Relaxed structures from a DFT study of a Si dangling bond (backed by two Si and one O) near the interface of HfO2 on Si(001)

They can include metastable forms and reference structures, such as a clean host or a free molecule. Learned potentials proposed many of the starting structures, and made any amorphous part.

A reaction's end (H5Hf39O90Si104, charge +1), relaxed in r2SCAN:
238
Lattice="10.8885 0 0 0 10.8885 0 -0.3885 -0.5417 31.6355" pbc="T T T"
O 1.323 9.357 0.143
O 1.203 4.163 0.248
Si 7.634 8.382 0.358
Si 0.16 10.492 0.397
Si 5.351 10.709 0.413
Si 2.415 3.085 0.523
Si -0.007 5.2 0.645
Si 7.443 3.188 0.71
Si 5.825 4.983 0.71
Si 2.387 8.227 0.67
Si 1.242 1.324 1.661
Si 9.321 9.481 1.671
Si 6.535 1.341 1.813
Si 9.308 4.029 1.9
Si 3.976 4.113 1.915
Si 6.698 6.8 1.879
Si 3.925 9.503 1.865
Si 1.147 6.755 1.962
Si 8.011 -0.016 3.087
Si 10.729 2.609 3.126
Si 2.553 0.023 3.16
Si 5.285 8.129 3.212
Si 10.626 8.158 3.183
Si 5.221 2.66 3.262
Si 2.591 5.448 3.262
Si 8.057 5.474 3.273
Si 9.357 1.306 4.518
Si 1.193 4.02 4.514
Si 1.157 9.528 4.501
Si 6.668 9.521 4.51
Si 3.879 1.319 4.61
Si 6.632 4.066 4.552
Si 3.917 6.81 4.61
Si 9.386 6.807 4.636
Si 5.294 -0.038 5.902
Si 10.7 -0.033 5.905
Si 2.528 2.698 5.935
Si 8.009 2.691 5.885
Si 5.275 5.418 5.934
Si 10.761 5.403 5.912
Si 2.52 8.174 5.901
Si 7.99 8.171 5.926
Si 9.371 4.053 7.248
Si 1.165 1.334 7.271
Si 6.645 1.334 7.269
Si 3.905 4.057 7.295
Si 1.207 6.778 7.288
Si 6.637 6.797 7.272
Si 3.912 9.505 7.256
Si 9.355 9.506 7.296
Si 2.552 -0.021 8.602
Si 5.28 2.689 8.639
Si 10.714 2.705 8.629
Si 8.017 5.429 8.594
Si 5.256 8.137 8.624
Si 10.715 8.132 8.644
Si 7.993 -0.023 8.655
Si 2.561 5.423 8.667
Si 3.89 1.325 9.988
Si 9.366 1.353 9.996
Si 1.182 4.049 10.014
Si 6.662 4.084 9.959
Si 3.938 6.78 10.021
Si 9.357 6.757 10.002
Si 1.217 9.503 9.973
Si 6.603 9.495 9.998
Si -0.127 -0.006 11.321
Si 8.02 2.751 11.328
Si 7.946 8.091 11.335
Si 5.228 -0.035 11.36
Si 2.546 2.68 11.372
Si 5.308 5.399 11.361
Si 10.726 5.415 11.386
Si 2.567 8.153 11.352
Si 6.582 1.428 12.608
Si 9.357 9.491 12.564
Si 3.934 4.037 12.708
Si 1.245 6.772 12.713
Si 1.202 1.325 12.772
Si 9.371 4.06 12.772
Si 6.626 6.735 12.784
Si 3.89 9.487 12.775
Si 7.983 0.035 13.784
Si 10.692 8.152 13.943
Si -0.111 2.733 14.146
Si 5.265 2.695 14.113
Si 2.647 5.414 14.087
Si 5.224 8.083 14.131
Si 2.549 -0.027 14.175
Si 8.004 5.379 14.176
Si 6.689 9.589 15.148
Si 9.258 1.31 15.257
Si 9.479 6.76 15.394
Si 1.13 9.423 15.413
Si 1.318 4.09 15.516
Si 3.963 1.303 15.558
Si 6.58 4.053 15.569
Si 3.92 6.728 15.632
Si 8.13 8.333 16.417
Si 10.342 -0.279 16.538
Si 5.554 -0.016 16.739
Si 7.668 2.298 16.676
Si 0.34 5.863 16.715
Si 1.981 7.623 16.655
Si 2.918 2.96 16.893
Si 5.137 5.209 17.1
O 9.213 9.469 17.196
O 6.651 1.119 17.292
O 7.009 7.653 17.34
O 4.038 4.014 17.581
H 8.358 2.824 17.905
O 10.582 0.44 18.011
O 5.015 9.914 17.983
H 2.157 8.065 18.058
O -0.023 5.411 18.227
O 2.362 2.322 18.302
O 5.732 5.768 18.526
Hf 5.966 8.007 19.01
H 7.984 1.715 19.064
Hf 9.28 10.166 19.276
O 7.701 9.038 19.396
Hf 0.989 1.416 19.461
O 3.904 7.903 19.572
O 1.651 10.314 19.563
O 8.062 1.016 19.744
Hf 3.661 10 19.711
O 10.563 2.843 19.808
O 8.583 6.16 19.857
O 4.319 1.064 19.989
O 5.981 3.007 20.033
Hf 10.121 4.871 19.975
Hf 3.944 3.188 20.199
O 10.136 8.716 20.266
Hf 6.829 4.962 20.443
O 2.483 4.58 20.479
O 5.468 9.728 20.647
O 8.503 3.771 20.654
O 6.52 7.145 20.717
O 10.417 0.381 20.772
Hf 6.195 0.859 20.857
O 4.818 5.073 21.04
O 2.052 1.98 21.082
Hf 3.331 6.627 21.127
Hf 8.376 7.855 21.157
Hf 9.259 2.047 21.47
O 0.354 5.306 21.545
Hf 0.867 9.602 21.494
O 1.528 7.674 21.574
O 2.952 10.074 21.646
O 7.65 10.037 21.817
O 7.33 1.937 22.191
O 4.02 2.92 22.235
Hf 1.685 3.851 22.3
O 4.43 7.667 22.329
O 9.143 6.389 22.416
O 6.908 4.98 22.486
O -0.224 2.889 22.598
O 5.223 0.506 22.662
Hf 3.171 0.897 22.748
O 10.186 8.779 22.821
Hf 5.674 9.125 22.774
O 3.035 5.468 22.928
Hf 0.17 6.799 23.002
Hf 5.02 4.577 23.222
O 7.42 8.032 23.176
O 1.085 -0.187 23.253
O 9.261 0.825 23.411
O 2.045 2.305 23.698
Hf 8.624 9.814 23.691
Hf 7.852 6.046 24.022
Hf 0.23 1.524 24.138
Hf 6.803 1.535 24.128
O 0.874 5.084 24.065
O 1.645 7.779 24.334
O 5.974 3.284 24.381
O 6.7 10.396 24.4
O 3.306 -0.196 24.504
O 5.751 6.043 24.504
O 4.97 8.647 24.748
O 9.948 6.702 24.832
Hf 2.625 6.042 24.961
O 3.683 4.298 25.096
O 8.554 4.471 25.219
Hf 1.669 9.613 25.288
O 5.166 1.377 25.622
O 0.279 2.917 25.567
O 8.892 9.679 25.677
O 0.749 0.447 25.812
O 8.021 1.569 25.768
Hf 10.533 4.86 25.784
O 7.667 7.132 25.798
Hf 4.774 10.324 25.92
Hf 5.692 7.308 26.097
Hf 4.404 3.047 26.418
O 3.678 6.894 26.479
O 1.427 5.727 26.556
Hf 9.428 7.831 26.562
O 0.364 8.755 26.726
O 3.055 9.541 26.799
Hf 7.826 3.336 26.881
O 5.969 4.232 26.891
O 6.233 9.243 27.039
Hf 8.03 -0.094 27.316
Hf 0.504 1.88 27.391
O 2.534 2.744 27.353
O 9.802 3.446 27.371
O 9.898 6.053 27.508
O 9.834 0.553 27.869
O 4.504 0.361 27.955
O 7.115 1.735 28.024
Hf 2.385 6.74 28.138
O 6.15 6.774 28.091
O 8.912 8.958 28.198
O 1.447 0.273 28.563
O 3.711 5.332 28.661
Hf -0.058 9.772 28.702
O 4.764 2.992 28.757
O 7.845 4.367 28.753
Hf 3.133 9.986 28.848
Hf 5.881 4.936 28.887
Hf 10.131 4.696 29.031
O 1.642 8.523 29.008
O 0.561 3.038 29.102
O 6.939 -0.415 29.186
Hf 2.539 3.675 29.165
O 1.235 5.434 29.183
O 4.348 8.428 29.186
Hf 6.344 8.512 29.181
Hf 5.656 1.205 29.291
O 7.475 7.364 30.46
O 10.21 10.276 30.517
O 4.411 -0.046 30.62
O 2.804 2.452 30.727
O 5.352 4.891 30.791
H 7.254 2.311 30.859
O 9.79 5.164 30.917
H 2.651 7.012 31.147
O 6.072 9.016 31.54

A reaction's end (H5Hf39O90Si104, charge +1), relaxed in r2SCAN:
238
Lattice="10.8885 0 0 0 10.8885 0 -0.3885 -0.5417 31.6355" pbc="T T T"
O 1.339 9.352 0.157
O 1.202 4.149 0.269
Si 7.647 8.378 0.377
Si 0.166 10.479 0.399
Si 5.367 10.707 0.424
Si 2.413 3.07 0.533
Si 10.877 5.187 0.646
Si 7.456 3.177 0.724
Si 5.836 4.968 0.719
Si 2.401 8.217 0.675
Si 1.243 1.313 1.669
Si 9.334 9.473 1.687
Si 6.546 1.335 1.831
Si 9.313 4.021 1.915
Si 3.983 4.101 1.919
Si 6.705 6.791 1.887
Si 3.937 9.496 1.869
Si 1.15 6.746 1.958
Si 8.023 -0.02 3.098
Si 10.736 2.601 3.134
Si 2.561 0.014 3.162
Si 5.292 8.122 3.216
Si 10.638 8.15 3.189
Si 5.229 2.655 3.27
Si 2.596 5.441 3.259
Si 8.063 5.469 3.282
Si 9.364 1.301 4.527
Si 1.201 4.015 4.515
Si 1.167 9.522 4.504
Si 6.675 9.515 4.512
Si 3.885 1.313 4.612
Si 6.639 4.062 4.556
Si 3.922 6.803 4.609
Si 9.394 6.803 4.64
Si 5.301 -0.044 5.902
Si 10.711 -0.037 5.907
Si 2.535 2.694 5.934
Si 8.015 2.689 5.888
Si 5.282 5.415 5.932
Si 10.77 5.4 5.911
Si 2.53 8.17 5.903
Si 7.999 8.169 5.926
Si 9.379 4.052 7.246
Si 1.174 1.331 7.271
Si 6.65 1.332 7.267
Si 3.914 4.053 7.289
Si 1.214 6.776 7.286
Si 6.644 6.796 7.268
Si 3.919 9.502 7.257
Si 9.363 9.505 7.295
Si 2.559 -0.022 8.603
Si 8.003 -0.019 8.649
Si 5.28 2.681 8.636
Si 10.723 2.705 8.624
Si 8.024 5.43 8.589
Si 5.266 8.136 8.621
Si 10.724 8.134 8.64
Si 2.576 5.424 8.657
Si 6.665 4.082 9.942
Si 3.891 1.321 9.995
Si 9.377 1.354 9.991
Si 1.204 4.045 9.999
Si 3.943 6.783 10.016
Si 9.365 6.76 9.994
Si 1.22 9.506 9.973
Si 6.608 9.503 9.988
Si -0.12 0.002 11.323
Si 8.015 2.747 11.309
Si 5.306 5.386 11.342
Si 7.969 8.117 11.321
Si 2.575 8.158 11.348
Si 5.232 -0.04 11.362
Si 2.544 2.676 11.379
Si -0.127 5.428 11.358
Si 6.603 1.411 12.602
Si 9.364 9.513 12.577
Si 3.93 4.044 12.704
Si 9.424 4.029 12.717
Si 1.258 6.781 12.711
Si 6.592 6.775 12.739
Si 1.198 1.326 12.793
Si 3.887 9.487 12.781
Si 7.987 0.04 13.817
Si -0.151 8.199 13.937
Si 8.234 5.605 13.954
Si 5.245 2.656 14.074
Si 2.643 5.414 14.086
Si 5.215 8.082 14.142
Si 2.557 -0.023 14.194
Si -0.133 2.723 14.174
Si 6.676 9.582 15.15
H 7.533 4.736 15.196
Si 9.23 1.317 15.316
Si 9.54 6.843 15.425
Si 1.302 4.093 15.499
Si 1.139 9.442 15.453
Si 3.975 1.305 15.581
Si 3.913 6.72 15.631
Si 6.374 3.801 15.78
Si 8.096 8.345 16.451
Si 10.321 10.6 16.581
Si 0.363 5.859 16.734
Si 1.993 7.628 16.672
Si 5.538 -0.068 16.768
Si 7.678 2.185 16.881
Si 2.86 2.945 16.887
Si 5.038 5.209 17.165
O 9.173 9.478 17.2
O 6.978 7.617 17.332
O 6.669 0.976 17.405
O 3.921 4.033 17.61
O 4.954 9.833 17.946
O 10.558 0.422 18.04
H 8.368 2.792 18.041
H 2.195 8.048 18.075
O 2.265 2.244 18.22
O -0.036 5.406 18.225
O 5.675 5.765 18.552
Hf 5.957 7.989 19.054
Hf 9.212 10.223 19.332
O 7.702 8.973 19.398
Hf 0.977 1.386 19.492
O 3.891 7.877 19.594
O 1.649 10.277 19.55
Hf 3.654 9.992 19.72
O 10.558 2.834 19.794
O 8.557 6.134 19.846
O 8.078 0.899 19.894
O 4.332 1.052 19.913
O 5.976 3.016 20.02
Hf 10.099 4.851 19.988
Hf 3.951 3.161 20.268
O 10.099 8.731 20.315
O 2.479 4.544 20.499
Hf 6.825 4.942 20.483
O 5.48 9.709 20.611
O 8.501 3.771 20.691
O 10.47 0.367 20.802
Hf 6.239 0.866 20.784
O 6.504 7.118 20.757
O 2.095 1.968 21.074
O 4.811 5.046 21.085
Hf 3.326 6.608 21.16
Hf 8.37 7.844 21.184
Hf 9.194 1.998 21.411
O 0.339 5.279 21.55
Hf 0.847 9.57 21.494
O 1.515 7.639 21.59
O 2.941 10.063 21.642
O 7.619 9.897 21.878
O 7.286 1.93 22.193
O 4.07 2.855 22.274
Hf 1.645 3.812 22.303
O 4.41 7.665 22.344
O 9.131 6.35 22.418
O 6.9 4.934 22.518
O 5.23 0.439 22.645
O -0.232 2.825 22.569
Hf 3.186 0.851 22.773
Hf 5.69 9.107 22.771
O 3.028 5.425 22.948
O 10.182 8.74 22.862
Hf 0.153 6.767 23.014
O 7.415 7.968 23.249
O 1.075 -0.237 23.267
Hf 5.015 4.527 23.259
O 9.217 0.775 23.399
O 2.032 2.263 23.689
Hf 8.615 9.76 23.727
Hf 7.839 6.014 24.034
Hf 0.203 1.481 24.106
Hf 6.778 1.49 24.113
O 0.856 5.042 24.068
O 5.998 3.255 24.436
O 1.632 7.732 24.354
O 6.679 10.355 24.436
O 3.295 -0.257 24.509
O 5.73 6.002 24.524
O 9.929 6.661 24.846
O 4.968 8.596 24.763
Hf 2.613 5.996 24.965
O 3.669 4.245 25.106
O 8.548 4.425 25.22
Hf 1.653 9.573 25.29
O 5.12 1.335 25.592
O 0.253 2.864 25.552
O 8.873 9.623 25.711
O 0.722 0.4 25.805
O 8 1.518 25.768
Hf 10.515 4.806 25.781
O 7.651 7.054 25.849
Hf 4.78 10.276 25.914
Hf 5.674 7.262 26.112
Hf 4.388 2.996 26.424
O 3.659 6.84 26.497
O 1.409 5.664 26.558
Hf 9.409 7.776 26.586
O 0.353 8.705 26.748
O 3.053 9.49 26.802
Hf 7.797 3.295 26.854
O 5.941 4.201 26.905
O 6.232 9.206 27.057
Hf 8.015 -0.128 27.319
Hf 0.483 1.831 27.375
O 2.511 2.701 27.352
O 9.775 3.386 27.365
O 9.891 5.996 27.518
O 4.494 0.331 27.948
O 9.822 0.503 27.875
O 7.09 1.705 28.014
Hf 2.335 6.678 28.133
O 6.124 6.741 28.12
O 8.896 8.905 28.224
O 1.436 0.227 28.561
O 7.828 4.328 28.75
O 3.678 5.299 28.689
Hf -0.067 9.728 28.701
O 4.737 2.959 28.768
Hf 3.127 9.938 28.828
Hf 5.861 4.899 28.887
Hf 10.09 4.631 29.029
O 1.645 8.472 29.017
O 0.533 2.983 29.102
O 6.94 -0.433 29.197
Hf 2.509 3.63 29.163
O 1.2 5.377 29.191
O 4.387 8.449 29.25
Hf 6.371 8.488 29.186
Hf 5.637 1.174 29.284
O 7.498 7.354 30.488
O 10.207 10.247 30.524
O 4.428 -0.032 30.651
O 2.789 2.426 30.738
O 5.361 4.867 30.803
H 7.278 2.299 30.88
O 9.771 5.124 30.922
H 2.665 6.998 31.156
O 6.097 9.017 31.577

A reaction's end (H5Hf39O90Si104, charge +1), relaxed in r2SCAN:
238
Lattice="10.8885 0 0 0 10.8885 0 -0.3885 -0.5417 31.6355" pbc="T T T"
O 1.322 9.342 0.145
O 1.202 4.147 0.254
Si 7.631 8.362 0.368
Si 0.157 10.475 0.402
Si 5.348 10.689 0.415
Si 2.408 3.064 0.536
Si 7.44 3.169 0.717
Si 5.823 4.964 0.715
Si 10.876 5.181 0.651
Si 2.384 8.21 0.676
Si 1.236 1.306 1.672
Si 9.318 9.464 1.679
Si 6.53 1.323 1.819
Si 9.304 4.011 1.909
Si 3.973 4.097 1.922
Si 6.693 6.782 1.887
Si 3.921 9.486 1.871
Si 1.141 6.739 1.966
Si 8.008 -0.031 3.094
Si 10.725 2.593 3.136
Si 2.55 0.007 3.168
Si 5.281 8.113 3.219
Si 10.623 8.143 3.191
Si 5.218 2.644 3.269
Si 2.587 5.434 3.267
Si 8.053 5.458 3.282
Si 9.352 1.291 4.527
Si 1.19 4.006 4.522
Si 1.154 9.514 4.509
Si 6.664 9.506 4.516
Si 3.876 1.306 4.618
Si 6.629 4.05 4.56
Si 3.913 6.795 4.616
Si 9.382 6.793 4.644
Si 5.292 -0.051 5.91
Si 10.698 -0.046 5.913
Si 2.526 2.686 5.943
Si 8.006 2.677 5.894
Si 5.271 5.404 5.941
Si 10.759 5.39 5.919
Si 2.518 8.161 5.91
Si 7.987 8.159 5.934
Si 1.162 1.322 7.279
Si 6.642 1.321 7.278
Si 3.902 4.046 7.303
Si 9.368 4.041 7.256
Si 1.204 6.766 7.296
Si 6.634 6.785 7.279
Si 3.91 9.492 7.263
Si 9.352 9.494 7.305
Si 2.551 -0.031 8.609
Si 5.278 2.678 8.647
Si 10.712 2.694 8.637
Si 8.015 5.418 8.602
Si 5.255 8.127 8.633
Si 7.991 -0.034 8.665
Si 2.559 5.413 8.676
Si 10.713 8.122 8.652
Si 3.887 1.315 9.996
Si 9.363 1.344 10.005
Si 1.18 4.039 10.024
Si 6.66 4.075 9.966
Si 9.355 6.747 10.01
Si 3.936 6.77 10.03
Si 1.214 9.494 9.979
Si 6.601 9.484 10.009
Si -0.128 -0.013 11.329
Si 8.018 2.743 11.337
Si 7.947 8.08 11.345
Si 5.226 -0.042 11.369
Si 2.545 2.672 11.382
Si 5.308 5.39 11.369
Si 10.722 5.405 11.395
Si 2.565 8.145 11.358
Si 6.581 1.421 12.618
Si 9.356 9.484 12.572
Si 3.937 4.026 12.716
Si 1.243 6.765 12.718
Si 1.198 1.321 12.783
Si 9.366 4.055 12.784
Si 6.628 6.724 12.796
Si 3.884 9.481 12.781
Si 7.988 0.032 13.793
Si 10.692 8.147 13.951
Si 5.268 2.689 14.127
Si 2.648 5.407 14.088
Si 5.225 8.08 14.131
Si 2.546 -0.031 14.185
Si -0.121 2.725 14.157
Si 8.001 5.367 14.197
Si 6.686 9.587 15.148
Si 9.249 1.306 15.278
Si 9.475 6.763 15.406
Si 1.122 9.424 15.422
Si 1.315 4.085 15.516
Si 3.962 1.299 15.568
Si 6.589 4.026 15.596
Si 3.926 6.724 15.627
Si 8.123 8.34 16.426
Si 10.332 -0.284 16.556
Si 1.997 7.632 16.65
Si 5.559 -0.019 16.745
Si 7.678 2.277 16.736
Si 0.362 5.882 16.699
Si 2.914 2.959 16.895
Si 5.133 5.204 17.095
O 9.185 9.485 17.205
O 6.649 1.102 17.326
O 7.002 7.645 17.341
O 4.027 4.019 17.582
H 8.417 2.825 17.909
O 10.582 0.436 18.026
O 5.017 9.888 17.972
H 2.168 8.053 18.059
O 0.03 5.447 18.235
O 2.357 2.328 18.309
O 5.719 5.771 18.527
Hf 5.959 8.031 19.005
Hf 9.221 10.219 19.297
O 7.707 8.99 19.411
Hf 0.998 1.388 19.457
O 3.897 7.899 19.579
O 1.662 10.299 19.553
H 8.143 3.029 19.662
Hf 3.668 10.001 19.708
O 8.098 0.921 19.881
O 4.337 1.057 19.944
O 10.572 2.824 19.856
Hf 10.173 4.848 19.925
O 8.592 6.082 19.93
O 5.946 3.038 20.017
Hf 3.912 3.155 20.191
O 10.099 8.737 20.308
O 8.395 3.639 20.386
Hf 6.728 5.02 20.415
O 2.444 4.544 20.48
O 5.483 9.728 20.628
O 6.508 7.142 20.714
O 10.482 0.347 20.802
Hf 6.25 0.863 20.795
O 4.77 5.084 21.041
O 2.072 1.95 21.076
Hf 3.315 6.639 21.14
Hf 8.376 7.848 21.179
Hf 9.262 1.876 21.492
O 0.315 5.279 21.539
Hf 0.861 9.573 21.498
O 1.505 7.64 21.58
O 2.957 10.058 21.64
O 7.614 9.944 21.887
O 7.339 1.933 22.197
O 4.028 2.897 22.23
Hf 1.661 3.824 22.293
O 4.419 7.669 22.327
O 6.915 4.935 22.441
O 9.133 6.367 22.447
O 5.24 0.486 22.647
O -0.256 2.852 22.59
Hf 3.189 0.868 22.748
Hf 5.681 9.126 22.773
O 3.021 5.441 22.93
O 10.186 8.748 22.86
Hf 0.154 6.77 23.02
Hf 5.012 4.544 23.216
O 7.409 7.98 23.219
O 1.095 -0.226 23.26
O 9.285 0.744 23.375
O 2.038 2.275 23.682
Hf 8.608 9.747 23.731
Hf 7.839 6.002 24.027
Hf 0.238 1.489 24.135
Hf 6.765 1.505 24.115
O 0.86 5.045 24.061
O 1.644 7.739 24.341
O 5.997 3.273 24.369
O 6.674 10.364 24.434
O 3.311 -0.234 24.498
O 5.742 6.009 24.49
O 4.964 8.607 24.756
O 9.947 6.666 24.853
Hf 2.62 6 24.962
O 3.68 4.254 25.091
O 8.554 4.429 25.218
Hf 1.668 9.576 25.286
O 5.131 1.363 25.602
O 0.281 2.878 25.569
O 8.007 1.529 25.745
O 8.871 9.633 25.709
O 0.742 0.408 25.811
Hf 10.526 4.817 25.789
O 7.661 7.072 25.817
Hf 4.781 10.292 25.914
Hf 5.685 7.271 26.098
Hf 4.38 3.013 26.436
O 3.673 6.846 26.483
O 1.42 5.682 26.556
Hf 9.421 7.782 26.584
O 0.354 8.717 26.727
O 3.057 9.502 26.795
Hf 7.812 3.293 26.866
O 5.956 4.194 26.892
O 6.228 9.202 27.048
Hf 8.02 -0.135 27.326
Hf 0.492 1.839 27.394
O 2.518 2.71 27.365
O 9.788 3.398 27.367
O 9.893 6.005 27.518
O 4.501 0.33 27.948
O 9.826 0.511 27.871
O 7.102 1.694 28.01
Hf 2.37 6.694 28.138
O 6.138 6.738 28.1
O 8.907 8.915 28.219
O 1.441 0.235 28.562
O 7.837 4.324 28.75
O 3.697 5.291 28.667
Hf -0.063 9.734 28.71
O 4.755 2.957 28.765
Hf 3.13 9.947 28.838
Hf 5.874 4.898 28.889
Hf 10.107 4.644 29.037
O 1.639 8.483 29.005
O 0.542 2.994 29.109
O 6.934 -0.448 29.192
Hf 2.518 3.639 29.179
O 1.22 5.39 29.185
O 4.348 8.401 29.202
Hf 6.341 8.476 29.188
Hf 5.649 1.17 29.291
O 7.474 7.338 30.472
O 10.208 10.256 30.521
O 4.41 -0.069 30.621
O 2.794 2.421 30.739
O 5.353 4.868 30.794
H 7.25 2.291 30.865
O 9.78 5.133 30.921
H 2.648 6.993 31.154
O 6.069 8.994 31.548

A reaction's end (H5Hf39O90Si104, charge +1), relaxed in HSE06:
238
Lattice="10.8885 0 0 0 10.8885 0 -0.3885 -0.5417 31.6355" pbc="T T T"
O 1.341 9.363 0.172
O 1.199 4.156 0.29
Si 7.642 8.389 0.404
Si 0.167 10.486 0.411
Si 5.37 10.711 0.434
Si 2.402 3.076 0.574
Si 5.835 4.974 0.736
Si 10.87 5.192 0.654
Si 2.392 8.232 0.715
Si 7.445 3.184 0.77
Si 1.23 1.322 1.699
Si 9.329 9.49 1.708
Si 6.531 1.34 1.862
Si 9.307 4.04 1.94
Si 3.976 4.117 1.943
Si 6.691 6.804 1.907
Si 3.93 9.517 1.894
Si 1.131 6.756 1.979
Si 8.016 -0.007 3.125
Si 2.553 0.031 3.192
Si 10.726 2.618 3.161
Si 5.283 8.14 3.241
Si 10.625 8.164 3.215
Si 5.217 2.669 3.298
Si 2.585 5.458 3.282
Si 8.051 5.485 3.306
Si 1.191 4.032 4.543
Si 1.157 9.537 4.531
Si 6.666 9.531 4.541
Si 3.872 1.334 4.646
Si 9.354 1.321 4.554
Si 6.628 4.077 4.585
Si 3.908 6.824 4.633
Si 9.378 6.821 4.67
Si 5.292 -0.023 5.933
Si 10.699 -0.019 5.933
Si 8.008 2.706 5.918
Si 10.758 5.417 5.94
Si 2.518 8.188 5.932
Si 2.524 2.716 5.968
Si 5.266 5.437 5.959
Si 7.986 8.188 5.96
Si 1.158 1.352 7.299
Si 6.644 1.351 7.3
Si 3.898 4.081 7.324
Si 9.367 4.072 7.28
Si 1.202 6.795 7.318
Si 6.627 6.818 7.301
Si 3.908 9.521 7.286
Si 9.35 9.528 7.326
Si 2.549 0.003 8.626
Si 8.009 5.452 8.62
Si 7.988 -0.007 8.691
Si 5.285 2.721 8.659
Si 10.711 2.724 8.66
Si 2.555 5.446 8.702
Si 5.251 8.159 8.659
Si 10.709 8.153 8.668
Si 3.897 1.358 9.994
Si 9.353 1.382 10.026
Si 1.174 4.073 10.049
Si 6.653 4.12 9.993
Si 9.343 6.786 10.024
Si 1.208 9.527 9.992
Si 6.596 9.512 10.041
Si 3.935 6.802 10.057
Si -0.138 0.019 11.337
Si 5.226 0.014 11.38
Si 2.574 2.715 11.383
Si 8.01 2.787 11.359
Si 5.307 5.433 11.412
Si 10.697 5.442 11.408
Si 7.931 8.095 11.382
Si 2.561 8.183 11.371
Si 6.569 1.479 12.648
Si 9.337 9.518 12.582
Si 1.227 1.355 12.747
Si 1.23 6.793 12.713
Si 3.953 4.055 12.759
Si 9.34 4.101 12.814
Si 3.888 9.533 12.777
Si 6.626 6.741 12.872
Si 7.972 0.079 13.801
Si 10.672 8.167 13.937
Si -0.071 2.775 14.089
Si 2.633 5.449 14.088
Si 2.541 0.007 14.172
Si 5.281 2.726 14.204
Si 5.228 8.172 14.151
Si 7.967 5.348 14.312
Si 9.325 1.363 15.179
Si 6.668 9.695 15.213
Si 9.455 6.808 15.411
Si 1.097 9.466 15.381
Si 1.28 4.132 15.507
Si 3.925 1.34 15.58
Si 3.849 6.849 15.581
Si 6.484 4.068 15.786
H 8.473 2.2 16.06
Si 8.13 8.414 16.421
Si 10.352 -0.211 16.51
Si 1.931 7.692 16.634
Si 0.323 5.915 16.707
Si 5.476 0.04 16.834
Si 2.877 3.026 16.889
Si 5 5.383 17.052
O 9.208 9.562 17.174
O 7.062 7.747 17.399
O 3.897 4.19 17.504
O 6.412 1.17 17.601
Si 6.845 2.743 17.826
O 10.635 0.495 17.977
H 2.152 8.122 18.031
O 4.939 9.865 18.004
H 8.285 2.827 18.141
O 0.003 5.441 18.225
O 2.466 2.328 18.333
O 5.6 5.968 18.472
Hf 5.934 8.034 19.021
O 6.042 3.313 19.181
Hf 9.278 10.25 19.236
Hf 1.014 1.416 19.443
O 7.658 9.147 19.461
O 1.674 10.316 19.533
O 3.827 7.883 19.602
Hf 3.648 9.98 19.734
O 10.602 2.865 19.805
O 8.62 6.211 19.811
O 8.145 0.912 19.861
Hf 10.132 4.876 19.946
O 4.562 1.005 20.038
Hf 3.993 3.123 20.17
O 10.121 8.756 20.234
Hf 6.871 5.081 20.377
O 2.526 4.471 20.462
O 8.475 3.809 20.6
O 6.561 7.138 20.715
O 5.395 9.508 20.706
Hf 6.415 0.417 20.849
O 10.506 0.396 20.761
O 2.182 1.944 21.022
O 4.878 4.918 20.954
Hf 3.291 6.541 21.098
Hf 8.444 7.866 21.165
Hf 9.182 2.035 21.343
O 0.397 5.266 21.507
Hf 0.831 9.569 21.473
O 1.527 7.63 21.564
O 2.908 10.077 21.651
O 7.569 9.88 21.916
O 7.24 1.864 22.061
O 4.197 2.795 22.187
Hf 1.655 3.759 22.257
O 4.42 7.485 22.337
O 6.911 4.992 22.423
O 9.156 6.316 22.377
O -0.229 2.789 22.545
O 5.295 0.301 22.694
Hf 3.293 0.849 22.728
O 10.107 8.685 22.748
Hf 5.657 8.934 22.841
O 3.058 5.322 22.89
Hf 0.173 6.733 22.996
Hf 5.082 4.482 23.197
O 7.443 7.936 23.242
O 0.98 -0.355 23.304
O 9.158 0.766 23.389
O 2.049 2.196 23.613
Hf 8.61 9.726 23.761
Hf 6.812 1.441 24.049
O 0.881 5.001 24.028
Hf 7.866 5.971 24.015
Hf 0.212 1.428 24.071
O 6.147 3.241 24.302
O 1.651 7.673 24.326
O 3.305 -0.282 24.472
O 5.773 5.959 24.509
O 6.712 10.302 24.502
O 9.95 6.62 24.814
O 4.952 8.544 24.762
Hf 2.649 5.925 24.924
O 3.731 4.178 25.078
O 8.577 4.395 25.198
Hf 1.669 9.538 25.262
O 5.12 1.354 25.527
O 0.276 2.814 25.516
O 8.94 9.584 25.701
O 0.752 0.374 25.785
O 7.995 1.471 25.755
Hf 10.541 4.755 25.756
O 7.68 7.032 25.823
Hf 4.81 10.272 25.88
Hf 5.704 7.212 26.125
Hf 4.358 2.943 26.464
O 1.443 5.607 26.513
O 3.678 6.78 26.463
Hf 9.45 7.726 26.577
O 0.383 8.658 26.72
Hf 7.808 3.247 26.827
O 3.089 9.468 26.764
O 5.943 4.121 26.891
O 6.229 9.148 27.035
Hf 8.037 -0.166 27.305
O 9.795 3.347 27.328
Hf 0.492 1.787 27.357
O 2.503 2.666 27.37
O 9.924 5.944 27.487
O 4.527 0.311 27.905
O 9.843 0.455 27.861
O 7.133 1.662 28.016
Hf 2.349 6.622 28.098
O 6.135 6.686 28.119
O 8.933 8.862 28.201
O 1.453 0.183 28.539
O 7.844 4.286 28.715
O 3.684 5.238 28.666
Hf -0.046 9.692 28.712
O 4.75 2.906 28.775
Hf 3.15 9.899 28.78
Hf 5.865 4.834 28.888
Hf 10.087 4.583 29.016
O 1.673 8.43 28.975
O 0.522 2.943 29.09
O 6.958 -0.487 29.16
Hf 2.487 3.595 29.19
O 1.208 5.333 29.158
O 4.401 8.422 29.231
Hf 6.378 8.444 29.191
Hf 5.67 1.125 29.276
O 7.496 7.359 30.515
O 10.231 10.232 30.52
O 4.464 -0.044 30.633
O 2.768 2.422 30.772
O 5.391 4.831 30.801
H 7.256 2.299 30.921
O 9.791 5.095 30.901
H 2.659 7.011 31.198
O 6.095 9.021 31.587
